Relaxed structures from a DFT study of CH3CH2C(O)CHCCHCH adsorbed on Ir(211)

They can include metastable forms and reference structures, such as a clean host or a free molecule. Learned potentials proposed many of the starting structures, and made any amorphous part.

A slab (C7H8Ir72O), relaxed in rev-vdW-DF2 with the first 36 atoms held:
88
Lattice="10.5678 0 0 -2.1136 10.3543 0 0 0 27.5" pbc="T T F"
Ir 9.511 0.863 6
Ir 7.397 2.589 6
Ir 5.284 4.314 6
Ir 3.17 6.04 6
Ir 1.057 7.766 6
Ir -1.057 9.492 6
Ir 3.523 0 6.788
Ir 1.409 1.726 6.788
Ir -0.705 3.451 6.788
Ir 7.75 5.177 6.788
Ir 5.636 6.903 6.788
Ir 3.523 8.629 6.788
Ir 5.988 0.863 7.575
Ir 3.875 2.589 7.575
Ir 1.761 4.314 7.575
Ir -0.352 6.04 7.575
Ir 8.102 7.766 7.575
Ir 5.988 9.492 7.575
Ir 0 0 8.363
Ir 8.454 1.726 8.363
Ir 6.341 3.451 8.363
Ir 4.227 5.177 8.363
Ir 2.114 6.903 8.363
Ir 0 8.629 8.363
Ir 2.466 0.863 9.151
Ir 0.352 2.589 9.151
Ir 8.806 4.314 9.151
Ir 6.693 6.04 9.151
Ir 4.579 7.766 9.151
Ir 2.466 9.492 9.151
Ir 7.045 0 9.938
Ir 4.932 1.726 9.938
Ir 2.818 3.451 9.938
Ir 0.705 5.177 9.938
Ir -1.409 6.903 9.938
Ir 7.045 8.629 9.938
Ir 9.495 0.851 10.723
Ir 7.375 2.574 10.725
Ir 5.27 4.298 10.716
Ir 3.155 6.024 10.718
Ir 1.045 7.751 10.71
Ir -1.078 9.48 10.721
Ir 1.393 1.715 11.446
Ir 9.83 3.436 11.465
Ir 7.721 5.162 11.477
Ir 5.621 6.873 11.479
Ir 3.508 8.605 11.47
Ir 1.388 10.332 11.451
Ir -0.347 6.049 12.24
Ir 6.026 0.86 12.302
Ir 3.884 2.589 12.255
Ir 1.753 4.328 12.257
Ir 8.104 7.755 12.265
Ir 5.993 9.493 12.296
Ir 0 0.022 13.132
Ir 8.45 1.741 13.14
Ir 4.207 5.155 13.105
Ir 2.089 6.909 13.127
Ir -0.006 8.633 13.135
Ir 6.342 3.467 13.152
Ir 2.435 0.863 13.772
Ir 0.343 2.583 13.777
Ir 8.792 4.33 13.783
Ir 4.516 7.738 13.795
Ir 2.423 9.506 13.76
Ir 6.656 6.016 13.907
Ir 4.845 1.683 14.507
Ir 2.756 3.387 14.501
Ir 0.647 5.114 14.498
Ir 7.078 8.652 14.548
Ir -1.378 6.846 14.579
Ir 4.855 10.283 14.57
C 6.074 6.932 15.664
C 4.613 7.117 15.867
H 4.056 6.183 16.02
C 8.373 7.769 16.146
C 7.004 7.627 16.512
O 4.418 9.465 16.465
C 4.054 8.248 16.606
H -1.565 8.389 16.797
H 2.13 7.475 16.944
H 6.621 8.133 17.408
C 2.915 7.974 17.546
H 2.51 8.936 17.891
H 3.697 6.104 18.378
C 3.308 7.072 18.725
H 4.078 7.549 19.348
H 2.432 6.875 19.357

A slab (C7H8Ir72O), relaxed in rev-vdW-DF2 with the first 36 atoms held:
88
Lattice="10.5678 0 0 -2.1136 10.3543 0 0 0 27.5" pbc="T T F"
Ir 9.511 0.863 6
Ir 7.397 2.589 6
Ir 5.284 4.314 6
Ir 3.17 6.04 6
Ir 1.057 7.766 6
Ir -1.057 9.492 6
Ir 3.523 0 6.788
Ir 1.409 1.726 6.788
Ir -0.705 3.451 6.788
Ir 7.75 5.177 6.788
Ir 5.636 6.903 6.788
Ir 3.523 8.629 6.788
Ir 5.988 0.863 7.575
Ir 3.875 2.589 7.575
Ir 1.761 4.314 7.575
Ir -0.352 6.04 7.575
Ir 8.102 7.766 7.575
Ir 5.988 9.492 7.575
Ir 0 0 8.363
Ir 8.454 1.726 8.363
Ir 6.341 3.451 8.363
Ir 4.227 5.177 8.363
Ir 2.114 6.903 8.363
Ir 0 8.629 8.363
Ir 2.466 0.863 9.151
Ir 0.352 2.589 9.151
Ir 8.806 4.314 9.151
Ir 6.693 6.04 9.151
Ir 4.579 7.766 9.151
Ir 2.466 9.492 9.151
Ir 7.045 0 9.938
Ir 4.932 1.726 9.938
Ir 2.818 3.451 9.938
Ir 0.705 5.177 9.938
Ir -1.409 6.903 9.938
Ir 7.045 8.629 9.938
Ir 9.498 0.846 10.716
Ir 7.382 2.573 10.718
Ir 5.272 4.3 10.709
Ir 3.149 6.028 10.721
Ir 1.041 7.754 10.723
Ir -1.079 9.477 10.725
Ir 3.506 8.617 11.445
Ir 1.38 1.711 11.477
Ir 9.847 3.422 11.48
Ir 7.736 5.154 11.469
Ir 5.615 6.88 11.451
Ir 1.375 10.339 11.466
Ir 3.88 2.597 12.24
Ir 5.98 0.876 12.257
Ir 1.764 4.303 12.265
Ir -0.349 6.042 12.296
Ir 8.139 7.763 12.301
Ir 5.997 9.492 12.255
Ir 8.435 1.702 13.104
Ir 6.316 3.458 13.125
Ir 4.221 5.182 13.135
Ir 2.113 6.925 13.132
Ir -0.005 8.643 13.141
Ir 0.002 0.017 13.152
Ir 2.451 0.879 13.783
Ir 8.741 4.284 13.799
Ir 6.651 6.055 13.759
Ir 4.548 7.766 13.772
Ir 2.456 9.486 13.777
Ir 0.32 2.566 13.909
Ir 4.875 1.663 14.498
Ir 0.737 5.2 14.547
Ir 6.959 8.588 14.507
Ir 4.869 10.29 14.5
Ir 2.852 3.396 14.58
Ir 9.082 6.833 14.57
C -0.256 3.481 15.67
C 8.852 3.645 15.872
H 8.301 2.707 16.018
C 2.038 4.327 16.146
C 0.672 4.181 16.516
C 8.241 4.785 16.548
O 8.649 5.996 16.462
H 6.409 3.772 16.797
H 2.67 4.953 16.791
H 5.815 6.235 16.783
C 7.004 4.514 17.364
H 0.287 4.691 17.409
C 6.172 5.744 17.702
H 7.325 3.98 18.279
H 5.295 5.455 18.298
H 6.753 6.482 18.271

A slab (C7H8Ir72O), relaxed in rev-vdW-DF2 with the first 36 atoms held:
88
Lattice="10.5678 0 0 -2.1136 10.3543 0 0 0 27.5" pbc="T T F"
Ir 9.511 0.863 6
Ir 7.397 2.589 6
Ir 5.284 4.314 6
Ir 3.17 6.04 6
Ir 1.057 7.766 6
Ir -1.057 9.492 6
Ir 3.523 0 6.788
Ir 1.409 1.726 6.788
Ir -0.705 3.451 6.788
Ir 7.75 5.177 6.788
Ir 5.636 6.903 6.788
Ir 3.523 8.629 6.788
Ir 5.988 0.863 7.575
Ir 3.875 2.589 7.575
Ir 1.761 4.314 7.575
Ir -0.352 6.04 7.575
Ir 8.102 7.766 7.575
Ir 5.988 9.492 7.575
Ir 0 0 8.363
Ir 8.454 1.726 8.363
Ir 6.341 3.451 8.363
Ir 4.227 5.177 8.363
Ir 2.114 6.903 8.363
Ir 0 8.629 8.363
Ir 2.466 0.863 9.151
Ir 0.352 2.589 9.151
Ir 8.806 4.314 9.151
Ir 6.693 6.04 9.151
Ir 4.579 7.766 9.151
Ir 2.466 9.492 9.151
Ir 7.045 0 9.938
Ir 4.932 1.726 9.938
Ir 2.818 3.451 9.938
Ir 0.705 5.177 9.938
Ir -1.409 6.903 9.938
Ir 7.045 8.629 9.938
Ir 9.495 0.849 10.718
Ir 7.385 2.57 10.717
Ir 5.27 4.294 10.719
Ir 3.151 6.018 10.721
Ir 1.039 7.739 10.717
Ir -1.078 9.474 10.717
Ir 1.391 1.71 11.463
Ir 9.847 3.432 11.462
Ir 7.734 5.155 11.457
Ir 5.616 6.878 11.455
Ir 3.502 8.604 11.455
Ir 1.383 10.328 11.458
Ir 5.988 0.875 12.252
Ir 3.884 2.6 12.257
Ir 1.765 4.341 12.287
Ir -0.353 6.045 12.295
Ir 8.122 7.761 12.281
Ir 6 9.494 12.252
Ir 0.004 0.009 13.14
Ir 8.454 1.731 13.146
Ir 6.346 3.456 13.145
Ir 4.23 5.173 13.13
Ir 2.118 6.907 13.141
Ir 0.003 8.636 13.113
Ir 2.463 0.847 13.777
Ir 0.335 2.584 13.795
Ir 8.791 4.302 13.777
Ir 6.677 6.032 13.775
Ir 4.559 7.753 13.769
Ir 2.455 9.475 13.774
Ir 4.896 1.63 14.492
Ir 2.763 3.36 14.539
Ir 9.1 6.848 14.54
Ir 6.944 8.585 14.491
Ir 4.868 10.283 14.498
Ir 0.671 5.136 14.588
C 3.079 3.928 16.385
C 1.282 5.669 16.428
O -1.255 7.509 16.381
H -0.981 10.208 16.682
H 3.909 3.473 16.942
C 2.366 4.923 17.006
H 0.765 10.186 17.024
C 0.872 6.764 17.226
C -0.241 7.597 17.194
C -0.233 10.09 17.48
H 2.653 5.191 18.035
H 1.527 6.973 18.079
H 1.748 0.558 18.197
C -0.389 8.729 18.18
H -1.392 8.662 18.633
H 0.353 8.621 18.983

A slab (C7H8Ir72O), relaxed in rev-vdW-DF2 with the first 36 atoms held:
88
Lattice="10.5678 0 0 -2.1136 10.3543 0 0 0 27.5" pbc="T T F"
Ir 9.511 0.863 6
Ir 7.397 2.589 6
Ir 5.284 4.314 6
Ir 3.17 6.04 6
Ir 1.057 7.766 6
Ir -1.057 9.492 6
Ir 3.523 0 6.788
Ir 1.409 1.726 6.788
Ir -0.705 3.451 6.788
Ir 7.75 5.177 6.788
Ir 5.636 6.903 6.788
Ir 3.523 8.629 6.788
Ir 5.988 0.863 7.575
Ir 3.875 2.589 7.575
Ir 1.761 4.314 7.575
Ir -0.352 6.04 7.575
Ir 8.102 7.766 7.575
Ir 5.988 9.492 7.575
Ir 0 0 8.363
Ir 8.454 1.726 8.363
Ir 6.341 3.451 8.363
Ir 4.227 5.177 8.363
Ir 2.114 6.903 8.363
Ir 0 8.629 8.363
Ir 2.466 0.863 9.151
Ir 0.352 2.589 9.151
Ir 8.806 4.314 9.151
Ir 6.693 6.04 9.151
Ir 4.579 7.766 9.151
Ir 2.466 9.492 9.151
Ir 7.045 0 9.938
Ir 4.932 1.726 9.938
Ir 2.818 3.451 9.938
Ir 0.705 5.177 9.938
Ir -1.409 6.903 9.938
Ir 7.045 8.629 9.938
Ir 9.492 0.849 10.714
Ir 7.376 2.577 10.709
Ir 5.271 4.297 10.719
Ir 3.164 6.027 10.716
Ir 1.049 7.75 10.703
Ir -1.072 9.48 10.714
Ir 1.386 1.703 11.484
Ir 9.845 3.419 11.465
Ir 7.73 5.162 11.454
Ir 5.617 6.878 11.459
Ir 3.51 8.605 11.46
Ir 1.383 10.336 11.472
Ir -0.335 6.045 12.241
Ir 8.102 7.776 12.249
Ir 5.988 0.872 12.257
Ir 3.852 2.583 12.281
Ir 1.781 4.315 12.271
Ir 6.014 9.489 12.27
Ir 8.427 1.732 13.101
Ir 2.143 6.897 13.132
Ir 0.03 8.594 13.073
Ir 10.552 0.015 13.169
Ir 6.327 3.455 13.16
Ir 4.22 5.165 13.162
Ir 0.309 2.665 13.823
Ir 8.766 4.311 13.764
Ir 6.668 6.015 13.776
Ir 4.589 7.756 13.787
Ir 2.464 9.463 13.783
Ir 2.444 0.763 13.913
Ir 4.906 1.614 14.505
Ir 2.812 3.391 14.541
Ir 0.619 5.215 14.494
Ir 9.123 6.849 14.511
Ir 4.874 10.288 14.502
Ir 6.998 8.622 14.611
C 0.745 0.312 15.154
C 0.185 1.606 15.682
C 8.718 8.146 15.948
H 9.702 1.511 15.998
C -1.9 9.566 15.988
O 2.143 2.857 16.423
C 0.875 2.612 16.457
H 0.571 5.411 16.681
H 8.474 7.662 16.908
H 8.26 9.947 16.937
H 9.583 3.425 17.133
C 0.07 3.423 17.447
C 0.601 4.835 17.646
H 1.644 4.84 17.986
H 0.111 2.867 18.404
H -0.022 5.401 18.353

A slab (C7H8Ir72O), relaxed in rev-vdW-DF2 with the first 36 atoms held:
88
Lattice="10.5678 0 0 -2.1136 10.3543 0 0 0 27.5" pbc="T T F"
Ir 9.511 0.863 6
Ir 7.397 2.589 6
Ir 5.284 4.314 6
Ir 3.17 6.04 6
Ir 1.057 7.766 6
Ir -1.057 9.492 6
Ir 3.523 0 6.788
Ir 1.409 1.726 6.788
Ir -0.705 3.451 6.788
Ir 7.75 5.177 6.788
Ir 5.636 6.903 6.788
Ir 3.523 8.629 6.788
Ir 5.988 0.863 7.575
Ir 3.875 2.589 7.575
Ir 1.761 4.314 7.575
Ir -0.352 6.04 7.575
Ir 8.102 7.766 7.575
Ir 5.988 9.492 7.575
Ir 0 0 8.363
Ir 8.454 1.726 8.363
Ir 6.341 3.451 8.363
Ir 4.227 5.177 8.363
Ir 2.114 6.903 8.363
Ir 0 8.629 8.363
Ir 2.466 0.863 9.151
Ir 0.352 2.589 9.151
Ir 8.806 4.314 9.151
Ir 6.693 6.04 9.151
Ir 4.579 7.766 9.151
Ir 2.466 9.492 9.151
Ir 7.045 0 9.938
Ir 4.932 1.726 9.938
Ir 2.818 3.451 9.938
Ir 0.705 5.177 9.938
Ir -1.409 6.903 9.938
Ir 7.045 8.629 9.938
Ir 9.486 0.845 10.715
Ir 7.39 2.575 10.716
Ir 5.275 4.291 10.722
Ir 3.161 6.012 10.707
Ir 1.044 7.749 10.694
Ir -1.078 9.478 10.696
Ir 1.386 1.704 11.469
Ir 9.85 3.426 11.465
Ir 7.736 5.152 11.461
Ir 5.606 6.855 11.476
Ir 3.492 8.592 11.472
Ir 1.396 10.324 11.479
Ir 1.756 4.319 12.246
Ir 5.973 0.848 12.26
Ir 3.887 2.594 12.254
Ir -0.359 6.049 12.257
Ir 8.112 7.773 12.265
Ir 5.985 9.499 12.257
Ir -0.025 8.638 13.021
Ir 0 0.011 13.116
Ir 8.441 1.741 13.131
Ir 6.351 3.456 13.137
Ir 2.153 6.923 13.114
Ir 4.277 5.205 13.316
Ir 2.448 0.839 13.788
Ir 0.33 2.567 13.796
Ir 8.837 4.323 13.796
Ir 6.758 6.047 13.798
Ir 4.627 7.807 13.785
Ir 2.394 9.451 13.932
Ir 4.878 1.647 14.502
Ir 2.757 3.342 14.487
Ir 7 8.603 14.503
Ir 4.88 10.308 14.511
Ir 0.681 5.172 14.561
Ir -1.406 6.908 14.558
C 1.95 6.789 15.137
C 3.733 4.964 15.307
C 1.764 8.151 15.721
C 2.611 5.725 15.841
H 4.53 4.719 16.021
O -0.623 7.995 16.13
C 0.501 8.564 16.31
H 2.591 8.433 16.392
H 1.045 0.556 16.481
H 2.458 5.681 16.929
H 3.467 0.006 17.059
C 0.521 9.687 17.32
C 1.319 0.094 17.442
H -1.617 9.784 17.742
H 1.413 0.895 18.189
H 0.79 9.227 18.291
